Relaxed point defects in Ba3SrGa2Sb2O12 (R3m)

Each is one defect in a periodic cell, named by the atoms that it adds and removes. Nearby atoms may have rearranged, and its site needn't be the most stable one. Unless it was free, the lattice is the bulk crystal's, which may come from another functional.

K in place of one Ba atom (Ba8Ga6KO36Sb6Sr3, charge -1), loosely relaxed in r2SCAN:
60
Lattice="-8.6161 -4.9745 0 -8.6161 4.9745 0 -2.872 -1.6582 -9.559" pbc="T T T"
O -16.025 -2.604 -8.703
O -10.277 -2.598 -8.694
O -4.528 -2.602 -8.681
O -11.695 -5.037 -8.382
O -14.559 -0.066 -8.381
O -8.837 -0.064 -8.404
O -13.141 -2.443 -8.252
O -7.382 -2.426 -8.253
Ba -8.69 -4.975 -8.191
Ba -11.574 -0.007 -8.208
Ba -5.825 -0.004 -8.211
O -10.266 2.54 -8.242
Sb -11.581 -3.322 -7.431
Sb -5.827 -3.324 -7.422
Sb -8.702 1.638 -7.436
O -10.214 -4.066 -6.142
O -17.198 -1.81 -6.116
O -11.465 -1.794 -6.087
O -5.709 -1.792 -6.084
O -13.071 0.903 -6.115
O -7.336 0.887 -6.127
O -12.822 -4.038 -5.987
O -7.069 -4.035 -6.004
O -9.95 0.931 -5.991
Ba -8.625 -1.679 -5.76
Ba -14.404 -1.619 -5.761
Ba -2.849 -1.616 -5.76
Ga -11.453 -3.311 -4.772
Ga -5.742 -3.311 -4.764
Ga -8.602 1.7 -4.775
K -17.192 0.013 -3.702
Ba -11.452 0.007 -3.725
Ba -5.699 0.015 -3.73
O -10.137 -2.559 -3.524
O -8.637 0.14 -3.462
O -12.986 2.404 -3.524
O -7.238 2.369 -3.52
O -12.761 -2.488 -3.411
O -6.987 -2.468 -3.396
O -2.919 0.146 -3.448
O -14.343 0.153 -3.449
O -9.89 2.454 -3.405
Sb -11.406 -3.306 -2.138
Sb -14.28 1.67 -2.126
Sb -8.536 1.673 -2.134
Sr -8.559 -1.69 -1.482
Sr -14.321 -1.633 -1.488
Sr -11.391 3.336 -1.49
O -7.038 0.709 -1.29
O -12.753 0.766 -1.275
O -9.926 -4.211 -1.228
O -11.205 -1.623 -1.139
O -5.424 -1.631 -1.125
O -8.316 3.301 -1.075
O -7.058 -4.041 -0.979
O -9.953 0.91 -1.017
O -4.233 0.96 -1.021
Ga -17.233 -0.004 -0.016
Ga -11.492 -0.005 -0.011
Ga -5.754 -0.008 -0.013

K in place of one Ba atom (Ba8Ga6KO36Sb6Sr3, charge +1), loosely relaxed in r2SCAN:
60
Lattice="-8.6161 -4.9745 0 -8.6161 4.9745 0 -2.872 -1.6582 -9.559" pbc="T T T"
Ga -14.391 -1.623 -9.555
O -15.876 -2.55 -8.568
O -10.199 -2.51 -8.603
O -13.016 -2.655 -8.537
O -7.252 -2.62 -8.464
O -4.407 -2.507 -8.533
O -10.082 2.341 -8.529
O -11.453 -5.119 -8.287
O -14.321 -0.114 -8.309
O -8.562 -0.143 -8.345
Ba -5.762 -0.055 -8.15
Ba -17.254 -0.024 -8.187
Ba -11.509 -0.011 -8.211
Sb -11.54 -3.344 -7.462
Sb -14.38 1.635 -7.396
Sb -8.63 1.606 -7.444
O -10.186 -3.962 -6.095
O -17.27 -1.818 -6.148
O -5.801 -1.792 -6.086
O -11.582 -1.747 -6.123
O -7.288 0.934 -6.057
O -12.782 -4.083 -6.02
O -15.657 0.889 -6.043
O -13.039 0.949 -6.043
O -9.912 0.881 -6.042
Ba -2.868 -1.656 -5.918
Ba -8.609 -1.69 -5.823
Ba -14.433 -1.612 -5.818
Ga -11.465 -3.182 -4.865
Ga -5.774 -3.299 -4.751
Ga -8.599 1.73 -4.815
K -8.448 -4.86 -3.76
Ba -5.819 -0.022 -3.753
Ba -11.541 0.118 -3.753
O -12.765 -2.922 -3.485
O -10.221 -2.692 -3.497
O -7.088 -2.518 -3.457
O -4.474 -2.487 -3.491
O -8.735 0.285 -3.45
O -10.157 2.492 -3.454
O -7.397 2.513 -3.505
O -2.049 -1.073 -3.434
O -14.27 0.15 -3.395
Sb -5.741 -3.244 -2.128
Sb -8.594 1.766 -2.092
Sb -11.446 -3.17 -2.021
Sr -8.529 -1.582 -1.389
Sr -14.473 -1.476 -1.356
O -11.718 -1.406 -1.346
O -5.869 -1.497 -1.229
O -7.024 1.061 -1.165
Sr -11.496 3.294 -1.18
O -8.734 3.451 -1.168
O -4.094 0.661 -1.129
O -9.964 0.835 -1.065
O -12.846 1.084 -1.056
O -9.937 -3.78 -1.007
O -15.712 0.863 -1.025
Ga -8.612 -4.93 -0.016
Ga -5.758 -0.005 -0.004

K in place of one Ba atom (Ba8Ga6KO36Sb6Sr3, charge +3, atomic moments summing to 1.7 μB), loosely relaxed in r2SCAN:
60
Lattice="-8.6161 -4.9745 0 -8.6161 4.9745 0 -2.872 -1.6582 -9.559" pbc="T T T"
O -12.823 -2.569 -8.795
O -7.075 -2.569 -8.62
O -9.938 2.382 -8.63
O -8.478 -0.071 -8.434
O -14.234 -0.045 -8.427
O -12.851 2.504 -8.449
O -11.298 -5.083 -8.252
O -9.872 -2.563 -8.295
O -15.657 -2.444 -8.34
Ba -17.168 -0.031 -8.311
Ba -11.436 0.033 -8.293
Ba -5.722 -0.034 -8.203
Sb -11.526 -3.275 -7.633
Sb -8.552 1.64 -7.472
Sb -14.333 1.646 -7.444
O -11.283 -1.856 -6.197
O -12.603 -4.027 -6.139
O -7.088 -4.037 -6.133
O -17.283 -1.793 -6.148
O -5.737 -1.795 -6.119
O -13.073 0.878 -6.05
O -9.889 0.888 -6.131
O -7.272 0.938 -6.047
Ba -11.506 3.123 -6.044
Ba -14.507 -1.562 -5.801
Ba -8.535 -1.591 -5.817
Ga -5.79 -3.299 -4.797
Ga -11.628 -3 -4.806
Ga -8.608 1.711 -4.82
O -10.901 -4.841 -4.419
Ba -5.778 -0.006 -3.703
Ba -11.529 0.145 -3.674
K -17.056 0.008 -3.571
O -9.94 2.398 -3.555
O -12.892 -2.709 -3.506
O -10.313 -2.461 -3.474
O -7.094 -2.533 -3.53
O -4.457 -2.468 -3.477
O -14.3 0.18 -3.452
O -8.615 0.165 -3.489
O -7.309 2.436 -3.469
O -2.651 -0.077 -3.147
Sb -5.785 -3.243 -2.162
Sb -8.646 1.696 -2.161
Sb -11.529 -3.163 -2.053
Sr -8.598 -1.631 -1.598
Sr -14.495 -1.559 -1.456
O -10.165 0.856 -1.26
O -11.838 -1.468 -1.234
O -5.934 -1.538 -1.212
O -4.292 0.733 -1.243
Sr -11.492 3.231 -1.226
O -8.762 3.38 -1.187
O -7.216 -4.113 -1.142
O -7.223 0.902 -1.076
O -12.953 1.025 -1.063
O -10.035 -3.85 -1.028
Ga -8.596 -4.957 -0.073
Ga -11.53 0.054 -0.051
Ga -5.698 0.006 -0.048

K in place of one Ba atom (Ba8Ga6KO36Sb6Sr3, atomic moments summing to 0.8 μB), loosely relaxed in r2SCAN:
60
Lattice="-8.6161 -4.9745 0 -8.6161 4.9745 0 -2.872 -1.6582 -9.559" pbc="T T T"
O -15.918 -2.59 -8.618
O -10.212 -2.543 -8.642
O -13.021 -2.682 -8.532
O -7.253 -2.659 -8.47
O -4.436 -2.528 -8.535
O -10.117 2.311 -8.503
O -14.335 -0.156 -8.294
O -8.613 -0.193 -8.26
O -11.432 -5.155 -8.239
Ba -5.778 -0.051 -8.191
Ba -17.248 -0.042 -8.194
Ba -11.524 -0.024 -8.22
Sb -11.534 -3.358 -7.465
Sb -14.39 1.609 -7.391
Sb -8.644 1.592 -7.442
O -17.268 -1.815 -6.158
O -11.589 -1.744 -6.182
O -10.182 -3.944 -6.085
O -5.804 -1.8 -6.088
O -7.28 0.952 -6.055
O -12.764 -4.091 -6.001
O -15.658 0.878 -6.026
O -13.042 0.943 -6.038
O -9.908 0.89 -6.01
Ba -11.49 3.3 -5.902
Ba -8.598 -1.68 -5.788
Ba -14.417 -1.616 -5.793
Ga -11.475 -3.117 -4.855
Ga -8.588 1.738 -4.807
Ga -5.768 -3.294 -4.745
K -8.463 -4.831 -3.741
Ba -5.782 0.017 -3.722
Ba -11.531 0.073 -3.711
O -12.835 -2.707 -3.551
O -10.196 -2.49 -3.579
O -7.09 -2.525 -3.453
O -4.477 -2.469 -3.494
O -10.129 2.452 -3.471
O -7.399 2.547 -3.501
O -2.051 -1.082 -3.409
O -14.27 0.157 -3.406
O -8.679 0.289 -3.439
Sb -11.42 -3.289 -2.112
Sb -5.739 -3.249 -2.131
Sb -8.598 1.785 -2.096
Sr -8.587 -1.559 -1.423
Sr -14.35 -1.543 -1.412
O -11.641 -1.503 -1.333
Sr -2.908 -1.642 -1.183
O -5.861 -1.5 -1.24
O -8.787 3.459 -1.172
O -9.958 0.823 -1.073
O -12.811 1.07 -1.094
O -7.049 1.095 -1.138
O -9.873 -3.753 -0.966
O -15.658 0.811 -1.014
O -4.234 0.787 -1.035
Ga -8.605 -4.929 -0.027
Ga -11.509 -0.011 -0.018
Ga -5.76 0.004 -0.003

K in place of one Ba atom (Ba8Ga6KO36Sb6Sr3, charge +2, atomic moments summing to 0.9 μB), loosely relaxed in r2SCAN:
60
Lattice="-8.6161 -4.9745 0 -8.6161 4.9745 0 -2.872 -1.6582 -9.559" pbc="T T T"
Ga -2.901 -1.647 -9.535
O -11.427 -4.72 -8.739
O -7.006 -2.383 -8.664
O -14.287 0.167 -8.66
O -9.869 2.556 -8.602
Ba -8.523 -4.92 -8.477
O -8.516 0.001 -8.382
O -15.661 -2.341 -8.256
O -12.928 -2.265 -8.325
O -9.784 -2.482 -8.152
O -4.131 -2.356 -8.248
Ba -5.658 0.019 -8.189
Ba -11.459 0.137 -8.165
Sb -11.471 -3.208 -7.561
Sb -5.715 -3.248 -7.473
Sb -8.564 1.695 -7.493
O -7.116 -4.039 -6.223
O -12.387 -4.22 -6.144
O -5.825 -1.78 -6.071
O -13.133 0.849 -6.084
O -9.871 1.138 -6.094
O -9.521 -5.34 -6.011
O -11.251 -1.95 -6.007
O -17.314 -1.426 -5.972
O -7.321 1.212 -5.993
Ba -14.347 -1.562 -5.773
Ba -8.543 -1.604 -5.769
K -11.683 3.179 -5.626
Ga -5.816 -3.322 -4.826
Ga -11.595 -3.294 -4.684
Ga -8.659 1.606 -4.665
Ba -5.743 -0.053 -3.653
Ba -11.539 0.049 -3.667
O -7.127 -2.567 -3.516
O -12.846 -2.482 -3.496
O -14.459 0.114 -3.538
O -8.627 0.085 -3.47
O -2.969 0.156 -3.453
O -10.202 -2.616 -3.435
Ba -17.319 -0.068 -3.43
O -13.103 2.374 -3.446
O -9.926 2.389 -3.428
O -7.308 2.361 -3.342
Sb -5.821 -3.354 -2.186
Sb -11.57 -3.333 -2.091
Sb -8.657 1.594 -2.056
Sr -8.659 -1.697 -1.535
Sr -14.405 -1.642 -1.47
Sr -11.542 3.27 -1.431
O -10.197 0.695 -1.265
O -4.577 0.922 -1.269
O -7.332 -4.206 -1.243
O -13.044 0.678 -1.169
O -10.224 -4.309 -1.067
O -5.833 -1.684 -1.149
O -11.522 -1.715 -1.015
O -8.724 3.247 -1.018
O -7.367 0.647 -0.944
Ga -11.498 0.036 -0.022
Ga -5.727 0.015 -0.01
